Relaxed surfaces of Th3Ni13B2 (P6/mmm)

Miller indices refer to the conventional cell with roughly a = 5.0 Å, c = 10.9 Å. A slab's termination, or an adsorbate's site, needn't be the most stable one. Unless it was free, the lattice is the bulk crystal's, which may come from another functional.

A (0001) slab (2 B, 13 Ni and 3 Th atoms), relaxed in RPBE with the first 9 atoms held:
18
Lattice="5.0483 0 0 -2.5241 4.372 0 0 0 24.7398" pbc="T T F"
Ni 2.524 1.457 6.61
Ni 0 2.915 6.61
Th 0 0 6.71
Ni 2.524 0 8.601
Ni -1.262 2.186 8.601
Ni 1.262 2.186 8.601
Th 0 0 10.466
Ni 2.524 1.457 10.635
Ni 0 2.915 10.635
Ni 2.524 0 12.697
Ni -1.262 2.186 12.697
Ni 1.262 2.186 12.697
B 2.524 1.457 14.18
B 0 2.915 14.18
Th 0 0 14.295
Ni 2.524 0 15.613
Ni -1.262 2.186 15.613
Ni 1.262 2.186 15.613

A (0001) slab with N added as an adsorbate (2 B, 1 N, 13 Ni and 3 Th atoms), relaxed in RPBE with the first 12 atoms held:
19
Lattice="5.0483 0 0 -2.5241 4.372 0 0 0 24.7398" pbc="T T F"
Ni 2.524 0 6.611
Ni -1.262 2.186 6.611
Ni 1.262 2.186 6.611
Th 0 0 7.933
B 2.524 1.457 8.044
B 0 2.915 8.044
Ni 2.524 0 9.528
Ni -1.262 2.186 9.528
Ni 1.262 2.186 9.528
Ni 2.524 1.457 11.605
Ni 0 2.915 11.605
Th 0 0 11.774
Ni 2.524 0 13.617
Ni -1.262 2.186 13.594
Ni 1.262 2.186 13.617
Ni 2.46 1.42 15.585
Ni 0.064 2.952 15.585
Th 0 0 15.845
N -1.262 2.186 16.562
